Relaxed point defects in Ga2AsP (R3m)

Each is one defect in a periodic cell, named by the atoms that it adds and removes. Nearby atoms may have rearranged, and its site needn't be the most stable one. Unless it was free, the lattice is the bulk crystal's, which may come from another functional.

One interstitial P atom (As12Ga24P13, charge -1), loosely relaxed in r2SCAN:
49
Lattice="-7.8599 2.269 -6.4202 -1.965 -7.9414 -6.4202 -3.93 -9.0758 6.4202" pbc="T T T"
Ga -9.834 -5.691 -12.787
P -9.828 -5.656 -10.445
Ga -7.81 -6.651 -9.695
As -9.759 -10.207 -7.276
As -3.92 -6.794 -7.254
As -5.881 -3.366 -7.345
As -7.819 -0.007 -7.263
As -7.835 -6.778 -7.233
Ga -11.745 -11.351 -6.477
Ga -9.792 -7.945 -6.39
Ga -5.869 -7.921 -6.396
Ga -7.9 -4.514 -6.411
P -9.115 -4.334 -4.293
P -6.96 -4.093 -4.194
P -9.811 -14.652 -4.054
P -11.69 -11.368 -4.119
P -7.702 -11.316 -4.087
P -3.763 -4.489 -4.091
P -5.704 -0.912 -4.058
P -3.805 -11.344 -4.038
P -9.829 -8.088 -4.036
P -5.859 -7.911 -4.038
Ga -1.852 -5.631 -3.374
Ga -5.761 -12.541 -3.315
Ga -9.665 -12.385 -3.347
Ga -11.783 -9.161 -3.298
Ga -7.783 -9.074 -3.296
Ga -3.903 -9.084 -3.294
Ga -3.845 -2.237 -3.308
Ga -7.599 -2.045 -3.267
Ga -10.104 -5.956 -3.166
Ga -5.636 -5.687 -3.218
As -5.854 -12.477 -0.868
As -1.954 -5.643 -0.948
As -3.861 -2.247 -0.855
As -7.797 -9.072 -0.85
As -3.888 -9.073 -0.832
As -9.829 -5.725 -0.785
As -5.831 -5.684 -0.799
Ga -7.862 -13.573 -0.026
Ga -9.76 -10.194 0.01
Ga -5.838 -10.215 0.014
Ga -7.82 -6.81 0.015
Ga -5.816 -3.388 -0.015
Ga -1.907 -3.418 0.015
Ga -3.857 -6.816 0.072
P -5.834 -10.214 2.368
P -4.084 -6.872 2.422
Ga -6.005 -7.955 3.13

One interstitial P atom (As12Ga24P13, charge -3), relaxed in r2SCAN:
49
Lattice="-7.8599 2.269 -6.4202 -1.965 -7.9414 -6.4202 -3.93 -9.0758 6.4202" pbc="T T T"
Ga -9.792 -5.714 -12.67
P -9.805 -5.667 -10.32
Ga -7.814 -6.768 -9.605
As -9.834 -10.185 -7.229
As -7.817 -0.025 -7.202
As -7.821 -6.755 -7.144
As -3.843 -6.788 -7.099
As -9.716 -3.41 -7.121
P -5.817 -3.388 -6.5
Ga -11.847 -11.295 -6.443
Ga -9.795 -7.919 -6.338
Ga -5.834 -7.892 -6.323
Ga -5.846 -1.089 -6.256
Ga -7.798 -4.525 -6.138
Ga -3.827 -4.537 -6.116
P -7.799 -11.248 -4.174
Ga -9.867 -12.467 -4.117
P -11.913 -11.264 -4.102
P -3.908 -11.318 -3.982
P -9.833 -7.921 -3.978
P -5.893 -7.891 -3.977
P -5.865 -1.099 -3.89
P -7.964 -4.601 -3.827
P -3.784 -4.486 -3.788
Ga -7.815 -9.08 -3.354
Ga -5.922 -12.346 -3.281
Ga -11.824 -9.039 -3.273
Ga -5.847 -5.607 -3.306
Ga -7.85 -2.281 -3.276
Ga -3.946 -9.052 -3.234
Ga -9.955 -5.656 -3.21
Ga -3.8 -2.158 -3.244
Ga -1.862 -5.667 -3.137
As -9.647 -13.56 -2.07
As -7.85 -9.185 -0.932
As -5.957 -12.413 -0.826
As -3.915 -9.044 -0.778
As -9.879 -5.67 -0.798
As -5.851 -5.647 -0.85
As -3.847 -2.196 -0.81
Ga -7.85 -6.885 -0.257
Ga -5.835 -3.342 -0.065
Ga -5.866 -10.156 0.096
Ga -3.902 -6.761 0.065
Ga -1.927 -3.384 0.083
P -8.022 -7.021 2.022
P -3.972 -6.698 2.429
P -5.855 -10.016 2.451
Ga -6.037 -7.602 3.248

One interstitial P atom (As12Ga24P13, charge +2, atomic moments summing to 0.6 μB), loosely relaxed in r2SCAN:
49
Lattice="-7.8599 2.269 -6.4202 -1.965 -7.9414 -6.4202 -3.93 -9.0758 6.4202" pbc="T T T"
P -9.793 -5.655 -10.502
Ga -7.842 -6.793 -9.77
As -9.801 -10.176 -7.266
As -3.912 -6.784 -7.341
As -7.99 -6.749 -7.333
As -5.897 -3.407 -7.277
As -7.828 0.006 -7.34
Ga -13.508 -14.605 -6.406
Ga -11.752 -11.293 -6.401
Ga -9.903 -7.923 -6.429
Ga -6.148 -7.811 -6.352
Ga -7.825 -4.522 -6.398
Ga -3.921 -4.495 -6.36
Ga -5.854 -1.155 -6.358
Ga -7.924 -11.385 -6.331
P -9.816 -14.737 -4.059
P -11.775 -11.343 -4.057
P -9.837 -7.928 -4.08
P -7.849 -4.534 -4.064
P -3.934 -11.412 -4.021
P -7.856 -11.343 -4.007
P -5.952 -7.914 -4.026
P -3.93 -4.547 -4.031
P -5.903 -1.131 -4.03
Ga -3.943 -9.085 -3.46
Ga -11.803 -9.064 -3.387
Ga -9.814 -5.667 -3.356
Ga -3.923 -2.266 -3.367
Ga -9.821 -12.478 -3.302
Ga -5.911 -12.523 -3.297
Ga -7.903 -9.068 -3.297
Ga -5.904 -5.655 -3.283
Ga -1.944 -5.665 -3.349
Ga -7.848 -2.29 -3.282
As -5.884 -12.52 -0.856
As -3.983 -9.107 -0.949
As -7.891 -9.049 -0.856
As -1.975 -5.816 -0.912
As -9.677 -5.584 -0.917
As -3.958 -2.289 -0.903
As -5.855 -5.674 -0.846
P -1.988 -1.154 -0.164
Ga -5.928 -10.23 -0.049
Ga -3.951 -6.885 -0.01
Ga -7.802 -6.802 0.017
Ga -1.975 -3.693 0.074
P -5.907 -10.217 2.315
P -3.923 -6.826 2.339
Ga -5.89 -7.958 3.031

One interstitial P atom (As12Ga24P13, charge -2, atomic moments summing to 0.4 μB), loosely relaxed in r2SCAN:
49
Lattice="-7.8599 2.269 -6.4202 -1.965 -7.9414 -6.4202 -3.93 -9.0758 6.4202" pbc="T T T"
Ga -9.795 -5.723 -12.695
P -9.799 -5.665 -10.346
Ga -7.794 -6.725 -9.626
As -9.844 -10.184 -7.242
As -7.827 -6.753 -7.157
As -7.827 -0.031 -7.221
As -3.848 -6.798 -7.127
As -9.706 -3.408 -7.13
Ga -11.853 -11.306 -6.476
Ga -9.802 -7.92 -6.358
P -5.813 -3.375 -6.387
Ga -5.846 -7.905 -6.343
Ga -5.858 -1.077 -6.27
Ga -3.807 -4.551 -6.125
Ga -7.809 -4.532 -6.138
P -7.822 -11.254 -4.202
P -11.881 -11.258 -4.132
P -3.932 -11.313 -3.992
P -9.843 -7.905 -3.999
P -5.889 -7.91 -3.993
Ga -9.863 -12.397 -3.883
P -5.87 -1.063 -3.904
P -7.936 -4.578 -3.825
P -3.788 -4.524 -3.797
Ga -7.851 -9.065 -3.361
Ga -5.946 -12.385 -3.293
Ga -11.819 -9.025 -3.284
Ga -5.847 -5.634 -3.272
Ga -7.855 -2.25 -3.273
Ga -3.847 -2.189 -3.262
Ga -3.931 -9.048 -3.238
Ga -9.924 -5.652 -3.205
Ga -1.846 -5.678 -3.146
As -9.629 -13.561 -1.933
As -7.855 -9.174 -0.931
As -5.959 -12.419 -0.838
As -3.917 -9.043 -0.789
As -9.866 -5.685 -0.795
As -5.841 -5.663 -0.841
As -3.863 -2.209 -0.828
Ga -7.84 -6.888 -0.229
Ga -5.848 -3.35 -0.098
Ga -5.871 -10.163 0.076
Ga -3.883 -6.769 0.062
Ga -1.942 -3.384 0.072
P -7.968 -6.878 2.056
P -5.889 -10.061 2.429
P -3.961 -6.724 2.422
Ga -6.011 -7.664 3.218

One interstitial As atom (As13Ga24P12, charge +1), relaxed in r2SCAN:
49
Lattice="-7.8599 2.269 -6.4202 -1.965 -7.9414 -6.4202 -3.93 -9.0758 6.4202" pbc="T T T"
As -9.486 -5.41 -10.498
Ga -7.572 -6.761 -9.739
P -10.439 -6.976 -9.118
As -9.819 -10.135 -7.281
As -3.915 -6.786 -7.308
As -7.819 -6.749 -7.287
As -5.861 -3.358 -7.303
As -7.862 0.015 -7.275
Ga -5.887 -7.915 -6.498
Ga -11.759 -11.295 -6.435
Ga -7.796 -4.491 -6.416
Ga -9.726 -7.923 -6.292
P -9.645 -14.688 -4.1
P -7.878 -11.322 -4.1
P -11.725 -11.224 -4.085
P -6.075 -7.887 -4.142
P -7.814 -4.458 -4.057
P -3.925 -4.505 -4.098
P -5.882 -1.054 -4.096
P -9.822 -7.882 -3.973
Ga -4.531 -9.488 -3.718
Ga -3.952 -2.239 -3.386
Ga -6.054 -12.637 -3.329
Ga -9.815 -12.433 -3.33
Ga -7.938 -9.087 -3.296
Ga -11.791 -8.997 -3.305
Ga -9.743 -5.601 -3.292
Ga -5.858 -5.625 -3.316
Ga -1.903 -5.418 -3.3
Ga -7.882 -2.128 -3.314
As -5.878 -12.486 -0.902
As -7.83 -9.037 -0.871
As -1.905 -5.66 -0.9
As -5.857 -5.627 -0.885
As -3.931 -2.236 -0.93
As -9.777 -5.626 -0.843
As -3.8 -8.973 -0.716
Ga -5.878 -10.212 -0.097
Ga -1.992 -3.415 -0.12
Ga -7.841 -13.588 -0.032
Ga -9.797 -10.171 -0.026
Ga -7.801 -6.769 -0.025
Ga -3.886 -6.677 0.013
Ga -5.893 -3.354 -0.047
P -2.161 -3.737 2.195
P -5.893 -10.218 2.284
P -3.908 -6.895 2.352
Ga -5.839 -7.998 3.079
Ga -3.919 -9.054 6.343

One interstitial As atom (As13Ga24P12, charge +3), loosely relaxed in r2SCAN:
49
Lattice="-7.8599 2.269 -6.4202 -1.965 -7.9414 -6.4202 -3.93 -9.0758 6.4202" pbc="T T T"
P -9.815 -5.667 -10.539
Ga -7.846 -6.803 -9.81
As -8.038 -6.71 -7.369
As -9.791 -10.175 -7.289
As -3.937 -6.79 -7.332
As -5.877 -3.397 -7.295
As -7.846 -0.009 -7.326
Ga -11.745 -11.276 -6.407
Ga -9.891 -7.945 -6.415
Ga -6.202 -7.8 -6.428
Ga -7.799 -4.504 -6.403
Ga -3.916 -4.49 -6.365
Ga -5.847 -1.154 -6.367
Ga -7.911 -11.374 -6.347
As -3.929 -9.069 -6.106
P -9.818 -14.737 -4.065
P -11.772 -11.345 -4.064
P -9.837 -7.936 -4.073
P -7.846 -4.534 -4.082
P -3.939 -11.407 -4.046
P -7.861 -11.346 -4.026
P -5.947 -7.922 -4.049
P -3.928 -4.534 -4.036
P -5.887 -1.14 -4.037
Ga -11.818 -9.067 -3.395
Ga -9.809 -5.666 -3.385
Ga -1.95 -5.663 -3.389
Ga -3.908 -2.26 -3.356
Ga -9.818 -12.48 -3.318
Ga -5.925 -12.522 -3.311
Ga -7.907 -9.082 -3.313
Ga -3.953 -9.094 -3.281
Ga -5.897 -5.65 -3.306
Ga -7.839 -2.288 -3.309
As -5.881 -12.518 -0.872
As -3.993 -9.112 -0.857
As -7.89 -9.044 -0.875
As -1.968 -5.874 -0.948
As -5.848 -5.662 -0.866
As -9.635 -5.561 -0.947
As -3.945 -2.283 -0.884
Ga -11.505 -6.64 -0.067
Ga -5.966 -10.249 -0.041
Ga -3.964 -6.861 0.005
Ga -7.781 -6.802 0.013
Ga -1.988 -3.739 -0.004
P -5.912 -10.222 2.313
P -3.927 -6.824 2.345
Ga -5.897 -7.971 3.018

One interstitial As atom (As13Ga24P12, charge -1), loosely relaxed in r2SCAN:
49
Lattice="-7.8599 2.269 -6.4202 -1.965 -7.9414 -6.4202 -3.93 -9.0758 6.4202" pbc="T T T"
P -9.727 -5.646 -10.513
Ga -7.823 -6.862 -9.706
As -7.822 -6.84 -7.267
As -7.84 -0.013 -7.285
As -9.879 -10.237 -7.242
As -3.903 -6.776 -7.233
As -5.926 -3.443 -7.217
Ga -11.825 -11.372 -6.397
Ga -9.784 -7.959 -6.411
Ga -5.869 -8.006 -6.43
Ga -7.877 -4.577 -6.391
Ga -5.925 -1.168 -6.376
Ga -8.021 -11.461 -6.269
Ga -3.949 -4.543 -6.345
P -3.961 -11.316 -4.065
P -9.63 -7.958 -4.053
P -5.841 -8.019 -4.053
P -9.807 -14.803 -4.04
P -11.809 -11.353 -4.038
P -4.022 -4.662 -4.008
P -7.865 -4.57 -4.036
P -6.061 -1.18 -4.031
P -7.939 -11.418 -3.946
Ga -3.799 -9.039 -3.384
Ga -5.885 -12.448 -3.302
Ga -11.595 -9.09 -3.344
Ga -7.766 -9.134 -3.284
Ga -5.951 -5.789 -3.285
Ga -9.801 -5.689 -3.307
Ga -1.977 -5.661 -3.278
Ga -7.979 -2.304 -3.289
Ga -9.89 -12.549 -3.237
Ga -4.389 -2.534 -3.159
As -2.468 -1.372 -2.76
As -3.815 -9.042 -0.971
As -9.796 -5.693 -0.858
As -5.922 -12.515 -0.84
As -7.869 -9.135 -0.824
As -5.918 -5.741 -0.821
As -1.962 -5.68 -0.838
As -4.133 -2.4 -0.66
Ga -5.807 -10.205 -0.212
Ga -7.865 -6.871 0.023
Ga -11.752 -6.808 -0.017
Ga -3.915 -6.82 0.023
Ga -2.006 -3.394 -0.032
P -5.076 -9.816 1.901
P -3.862 -6.725 2.382
Ga -5.836 -7.881 3.13

One interstitial As atom (As13Ga24P12, charge -3), loosely relaxed in r2SCAN:
49
Lattice="-7.8599 2.269 -6.4202 -1.965 -7.9414 -6.4202 -3.93 -9.0758 6.4202" pbc="T T T"
P -9.92 -5.675 -10.406
Ga -7.877 -6.694 -9.648
As -9.777 -10.217 -7.409
As -5.833 -3.347 -7.41
As -7.844 -0.013 -7.277
As -7.887 -6.654 -7.179
As -3.971 -6.746 -7.232
Ga -11.743 -11.337 -6.489
Ga -9.8 -7.969 -6.445
Ga -5.957 -7.882 -6.399
Ga -5.86 -1.13 -6.373
Ga -2.08 -7.972 -6.321
Ga -7.723 -4.395 -6.03
As -5.677 -4.064 -4.32
P -7.757 -11.344 -4.161
P -3.352 -4.19 -4.204
P -11.76 -11.41 -4.114
P -3.834 -11.365 -4.095
P -9.895 -8.107 -4.073
P -9.897 -14.661 -4.016
P -5.969 -7.99 -4.036
P -5.769 -0.946 -4.006
P -8.495 -4.818 -3.784
Ga -7.679 -2.47 -3.561
Ga -9.709 -12.358 -3.403
Ga -5.781 -12.431 -3.4
Ga -11.822 -9.187 -3.333
Ga -7.877 -9.144 -3.321
Ga -3.985 -9.117 -3.295
Ga -3.751 -2.01 -3.325
Ga -10.268 -5.972 -3.158
Ga -1.861 -5.705 -3.227
Ga -6.495 -5.882 -3.142
As -5.782 -12.403 -0.975
As -7.852 -9.058 -0.859
As -3.916 -9.062 -0.858
As -3.881 -2.21 -0.888
As -9.956 -5.741 -0.75
As -5.95 -5.705 -0.791
As -1.888 -5.704 -0.773
Ga -7.745 -13.482 -0.103
Ga -5.854 -3.366 -0.105
Ga -5.863 -10.17 -0.007
Ga -3.916 -6.798 0.004
Ga -1.956 -3.399 -0.012
Ga -7.92 -6.809 0.071
P -5.744 -10.048 2.335
P -4.053 -6.777 2.372
Ga -5.989 -7.827 3.135

One interstitial As atom (As13Ga24P12, charge +2, atomic moments summing to 0.6 μB), loosely relaxed in r2SCAN:
49
Lattice="-7.8599 2.269 -6.4202 -1.965 -7.9414 -6.4202 -3.93 -9.0758 6.4202" pbc="T T T"
P -9.788 -5.651 -10.52
Ga -7.845 -6.796 -9.785
As -9.813 -10.177 -7.269
As -8.01 -6.737 -7.349
As -3.914 -6.718 -7.344
As -5.903 -3.41 -7.28
As -7.773 -0.023 -7.345
Ga -11.764 -11.281 -6.404
Ga -9.901 -7.927 -6.43
Ga -6.183 -7.805 -6.373
Ga -7.822 -4.521 -6.397
Ga -3.924 -4.468 -6.353
Ga -5.833 -1.167 -6.357
Ga -7.95 -11.403 -6.33
P -9.817 -14.739 -4.062
P -11.775 -11.344 -4.063
P -9.834 -7.929 -4.083
P -7.847 -4.533 -4.068
P -3.938 -11.416 -4.028
P -7.863 -11.348 -4.007
P -5.959 -7.914 -4.032
P -3.932 -4.542 -4.028
P -5.898 -1.137 -4.031
Ga -11.794 -9.068 -3.382
Ga -3.943 -9.083 -3.435
Ga -9.811 -5.666 -3.365
Ga -1.944 -5.665 -3.363
Ga -9.824 -12.481 -3.304
Ga -5.914 -12.522 -3.297
Ga -7.903 -9.073 -3.296
Ga -5.904 -5.657 -3.286
Ga -7.85 -2.288 -3.286
Ga -3.921 -2.266 -3.348
As -5.889 -12.503 -0.854
As -7.878 -9.06 -0.854
As -3.984 -9.108 -0.937
As -1.974 -5.839 -0.927
As -9.646 -5.567 -0.929
As -4.013 -2.321 -0.896
As -5.86 -5.687 -0.848
As -1.974 -1.142 -0.064
Ga -5.92 -10.225 -0.026
Ga -3.952 -6.883 -0.01
Ga -7.797 -6.817 0.016
Ga -11.511 -6.641 -0.02
Ga -1.985 -3.724 0.052
P -5.901 -10.215 2.34
P -3.921 -6.825 2.336
Ga -5.889 -7.949 3.038

One interstitial As atom (As13Ga24P12, charge -2, atomic moments summing to 0.5 μB), loosely relaxed in r2SCAN:
49
Lattice="-7.8599 2.269 -6.4202 -1.965 -7.9414 -6.4202 -3.93 -9.0758 6.4202" pbc="T T T"
P -9.909 -5.652 -10.431
Ga -7.902 -6.718 -9.675
As -5.864 -3.352 -7.359
As -9.786 -10.22 -7.337
As -7.848 0.012 -7.285
As -7.88 -6.743 -7.216
As -3.975 -6.743 -7.233
Ga -11.778 -11.322 -6.468
Ga -9.817 -7.96 -6.422
Ga -5.937 -7.92 -6.394
Ga -2.054 -7.944 -6.354
Ga -5.878 -1.113 -6.387
Ga -7.716 -4.527 -6.16
As -5.621 -4.188 -4.244
P -3.345 -4.143 -4.247
P -11.774 -11.35 -4.101
P -7.798 -11.371 -4.133
P -3.8 -11.369 -4.097
P -9.882 -8.048 -4.061
P -9.922 -14.675 -4.008
P -5.975 -8.058 -4.035
P -5.814 -0.988 -4.022
P -8.377 -4.738 -3.876
Ga -9.77 -12.379 -3.372
Ga -5.774 -12.407 -3.413
Ga -7.661 -2.451 -3.398
Ga -7.906 -9.168 -3.315
Ga -11.822 -9.118 -3.329
Ga -3.955 -9.121 -3.301
Ga -3.76 -1.996 -3.317
Ga -10.211 -5.857 -3.215
Ga -1.879 -5.68 -3.24
Ga -6.477 -5.98 -3.1
As -5.789 -12.379 -0.991
As -7.868 -9.058 -0.855
As -3.91 -9.058 -0.86
As -3.885 -2.245 -0.882
As -9.931 -5.699 -0.788
As -5.967 -5.724 -0.765
As -1.889 -5.709 -0.793
Ga -7.737 -13.483 -0.13
Ga -5.861 -3.389 -0.075
Ga -5.871 -10.15 -0.01
Ga -3.916 -6.794 -0.001
Ga -1.934 -3.409 -0.017
Ga -7.941 -6.81 0.082
P -5.764 -10.013 2.334
P -4.055 -6.746 2.361
Ga -5.987 -7.804 3.138

One interstitial Ga atom (As12Ga25P12, charge +3), loosely relaxed in r2SCAN:
49
Lattice="-7.8599 2.269 -6.4202 -1.965 -7.9414 -6.4202 -3.93 -9.0758 6.4202" pbc="T T T"
P -9.843 -5.685 -10.444
Ga -7.872 -6.797 -9.708
As -9.824 -10.201 -7.271
As -7.902 -6.79 -7.271
As -5.924 -3.417 -7.272
As -3.957 -6.718 -7.246
As -7.804 -0.072 -7.249
Ga -11.766 -11.359 -6.404
Ga -9.827 -7.953 -6.398
Ga -7.877 -4.547 -6.375
Ga -13.674 -14.706 -6.35
Ga -7.99 -11.42 -6.333
Ga -5.992 -7.871 -6.332
P -9.867 -14.728 -4.054
P -11.79 -11.398 -4.057
P -3.938 -11.351 -4.004
P -7.857 -11.343 -4.01
P -9.807 -7.934 -4.05
P -5.901 -7.948 -4.002
P -3.938 -4.581 -4.024
P -7.871 -4.546 -4.038
P -5.934 -1.12 -4.024
Ga -11.693 -9.157 -3.368
Ga -9.815 -12.477 -3.297
Ga -5.899 -12.483 -3.291
Ga -7.864 -9.077 -3.289
Ga -3.939 -9.085 -3.288
Ga -9.828 -5.677 -3.307
Ga -5.927 -5.675 -3.291
Ga -1.96 -5.691 -3.292
Ga -7.877 -2.297 -3.295
Ga -4.028 -2.327 -3.336
Ga -1.934 -1.105 -1.602
As -9.804 -5.662 -0.872
As -1.971 -5.72 -0.854
As -5.865 -12.482 -0.833
As -3.904 -9.068 -0.836
As -7.846 -9.046 -0.832
As -5.881 -5.679 -0.847
As -3.951 -2.282 -0.823
Ga -5.869 -10.195 -0.092
Ga -7.858 -6.778 0.019
Ga -3.937 -6.813 0.02
Ga -7.849 -13.447 0.078
Ga -9.679 -10.277 0.076
Ga -1.956 -3.527 0.087
P -5.905 -10.223 2.401
P -3.91 -6.796 2.368
Ga -5.91 -7.822 3.048

One interstitial Ga atom (As12Ga25P12, charge +1), relaxed in r2SCAN:
49
Lattice="-7.8599 2.269 -6.4202 -1.965 -7.9414 -6.4202 -3.93 -9.0758 6.4202" pbc="T T T"
P -9.834 -5.679 -10.502
Ga -7.863 -6.789 -9.74
As -7.865 -6.805 -7.29
As -3.925 -6.807 -7.287
As -5.912 -3.415 -7.251
As -7.856 0.001 -7.287
As -9.86 -10.201 -7.243
Ga -5.899 -7.927 -6.461
Ga -11.81 -11.369 -6.4
Ga -9.813 -7.925 -6.414
Ga -7.878 -4.549 -6.426
Ga -7.872 -11.353 -6.23
P -11.791 -11.347 -4.053
P -4.017 -11.32 -4.105
P -5.913 -8.035 -4.105
P -9.808 -7.95 -4.058
P -7.899 -4.565 -4.077
P -3.9 -4.548 -4.089
P -5.892 -1.102 -4.091
P -9.825 -14.749 -4.05
P -7.896 -11.368 -3.924
Ga -5.898 -5.827 -3.374
Ga -7.99 -2.201 -3.372
Ga -3.766 -2.17 -3.424
Ga -9.873 -12.508 -3.265
Ga -5.905 -12.497 -3.276
Ga -11.743 -9.087 -3.308
Ga -7.879 -9.079 -3.276
Ga -3.912 -9.071 -3.327
Ga -9.849 -5.688 -3.305
Ga -1.953 -5.686 -3.321
Ga -5.869 -3.395 -2.433
As -3.903 -9.065 -0.891
As -9.832 -5.679 -0.858
As -1.967 -5.681 -0.872
As -3.912 -2.261 -0.874
As -5.88 -12.475 -0.841
As -7.846 -9.068 -0.843
As -5.901 -5.711 -0.823
Ga -7.856 -13.614 -0.028
Ga -9.82 -10.208 -0.03
Ga -5.856 -10.19 -0.048
Ga -7.888 -6.815 0.022
Ga -3.908 -6.812 0.007
Ga -1.952 -3.418 -0.041
P -5.768 -10.141 2.303
P -3.929 -6.791 2.363
Ga -5.88 -7.901 3.111
Ga -3.931 -9.079 6.406

One interstitial Ga atom (As12Ga25P12, charge +2, atomic moments summing to 0.6 μB), relaxed in r2SCAN:
49
Lattice="-7.8599 2.269 -6.4202 -1.965 -7.9414 -6.4202 -3.93 -9.0758 6.4202" pbc="T T T"
P -9.819 -5.671 -10.441
Ga -7.859 -6.802 -9.706
As -9.845 -10.203 -7.263
As -7.885 -6.794 -7.266
As -5.928 -3.422 -7.261
As -3.926 -6.714 -7.236
As -7.781 -0.046 -7.24
Ga -11.785 -11.35 -6.406
Ga -9.821 -7.95 -6.409
Ga -7.875 -4.547 -6.375
Ga -13.672 -14.704 -6.348
Ga -7.993 -11.424 -6.341
Ga -5.969 -7.889 -6.339
P -9.853 -14.733 -4.056
P -11.79 -11.378 -4.057
P -9.8 -7.933 -4.059
P -7.874 -11.353 -4.01
P -3.938 -11.346 -4.008
P -5.898 -7.949 -4.007
P -3.942 -4.573 -4.02
P -7.87 -4.545 -4.033
P -5.929 -1.129 -4.021
Ga -11.705 -9.128 -3.366
Ga -9.828 -12.481 -3.285
Ga -5.906 -12.479 -3.291
Ga -7.864 -9.085 -3.291
Ga -3.923 -9.074 -3.293
Ga -9.829 -5.675 -3.299
Ga -5.922 -5.68 -3.283
Ga -1.958 -5.676 -3.287
Ga -7.879 -2.29 -3.285
Ga -4.015 -2.32 -3.324
Ga -1.97 -1.133 -1.617
As -3.898 -9.064 -0.851
As -9.8 -5.661 -0.858
As -5.878 -12.482 -0.842
As -7.85 -9.065 -0.841
As -5.895 -5.698 -0.84
As -1.966 -5.703 -0.847
As -4.004 -2.313 -0.792
Ga -5.861 -10.195 -0.077
Ga -7.86 -6.805 0.015
Ga -3.93 -6.809 0.009
Ga -7.854 -13.482 0.071
Ga -9.71 -10.269 0.069
Ga -1.958 -3.496 0.08
P -5.899 -10.211 2.354
P -3.907 -6.789 2.359
Ga -5.895 -7.837 3.055

Ga in place of one P atom (As12Ga25P11, charge -1, atomic moments summing to 0.6 μB), relaxed in r2SCAN:
48
Lattice="-7.8599 2.269 -6.4202 -1.965 -7.9414 -6.4202 -3.93 -9.0758 6.4202" pbc="T T T"
Ga -9.826 -5.674 -10.428
Ga -7.839 -6.788 -9.775
As -9.817 -10.202 -7.272
As -7.846 -6.81 -7.283
As -3.951 -6.804 -7.284
As -5.894 -3.404 -7.272
As -7.866 -0.013 -7.279
Ga -11.783 -11.335 -6.413
Ga -9.823 -7.92 -6.435
Ga -5.912 -7.941 -6.393
Ga -7.87 -4.542 -6.427
Ga -3.934 -4.542 -6.398
Ga -5.9 -1.138 -6.397
P -9.774 -14.75 -4.058
P -11.764 -11.298 -4.057
P -7.859 -11.344 -4.055
P -9.834 -7.914 -4.061
P -7.834 -4.52 -4.057
P -3.965 -11.381 -4.037
P -5.941 -7.955 -4.037
P -3.917 -4.521 -4.043
P -5.872 -1.133 -4.041
Ga -3.957 -9.093 -3.372
Ga -1.936 -5.663 -3.357
Ga -9.822 -12.48 -3.313
Ga -5.908 -12.513 -3.312
Ga -11.781 -9.056 -3.323
Ga -7.89 -9.071 -3.31
Ga -9.792 -5.653 -3.316
Ga -5.872 -5.677 -3.313
Ga -3.95 -2.282 -3.315
Ga -7.851 -2.244 -3.308
As -5.901 -12.488 -0.853
As -7.871 -9.076 -0.851
As -3.941 -9.085 -0.872
As -9.818 -5.666 -0.852
As -5.886 -5.672 -0.855
As -1.962 -5.658 -0.864
As -3.924 -2.266 -0.85
Ga -5.897 -10.211 -0.003
Ga -7.851 -6.804 0.006
Ga -3.912 -6.818 -0.019
Ga -5.887 -3.402 0.001
Ga -1.971 -3.417 0.026
P -5.9 -10.216 2.366
P -3.914 -6.833 2.356
Ga -5.877 -7.947 3.094
Ga -3.95 -9.08 6.365

Ga in place of one As atom (As11Ga25P12, charge -1, atomic moments summing to 0.6 μB), relaxed in r2SCAN:
48
Lattice="-7.8599 2.269 -6.4202 -1.965 -7.9414 -6.4202 -3.93 -9.0758 6.4202" pbc="T T T"
Ga -9.782 -5.652 -12.772
P -9.808 -5.663 -10.426
Ga -7.832 -6.811 -9.716
As -9.849 -10.242 -7.294
As -7.843 -6.819 -7.271
As -3.885 -6.806 -7.259
As -5.88 -3.395 -7.293
As -7.839 0.035 -7.26
Ga -9.823 -7.983 -6.452
Ga -7.849 -4.53 -6.455
Ga -11.837 -11.429 -6.403
Ga -5.875 -7.938 -6.415
P -7.849 -11.338 -4.071
P -3.929 -11.34 -4.059
P -9.823 -7.943 -4.11
P -5.892 -7.94 -4.057
P -7.872 -4.542 -4.114
P -3.932 -4.533 -4.062
P -5.891 -1.139 -4.063
P -9.799 -14.761 -4.038
P -11.786 -11.314 -4.038
Ga -9.82 -12.477 -3.324
Ga -5.896 -12.496 -3.303
Ga -11.77 -9.057 -3.301
Ga -7.876 -9.067 -3.303
Ga -3.93 -9.074 -3.292
Ga -9.843 -5.681 -3.296
Ga -5.92 -5.656 -3.323
Ga -1.954 -5.646 -3.298
Ga -7.86 -2.293 -3.324
Ga -3.919 -2.263 -3.315
Ga -9.791 -5.651 -0.928
As -5.934 -5.676 -0.873
As -1.968 -5.653 -0.854
As -3.921 -2.263 -0.857
As -5.88 -12.462 -0.846
As -7.839 -9.069 -0.846
As -3.925 -9.075 -0.849
Ga -7.845 -13.598 -0.01
Ga -9.804 -10.205 -0.011
Ga -5.902 -10.214 -0.01
Ga -7.958 -6.804 0.019
Ga -3.965 -6.787 -0.033
Ga -5.906 -3.408 -0.018
Ga -1.955 -3.39 0.004
P -3.933 -6.804 2.309
P -5.885 -10.204 2.361
Ga -5.871 -7.932 3.119
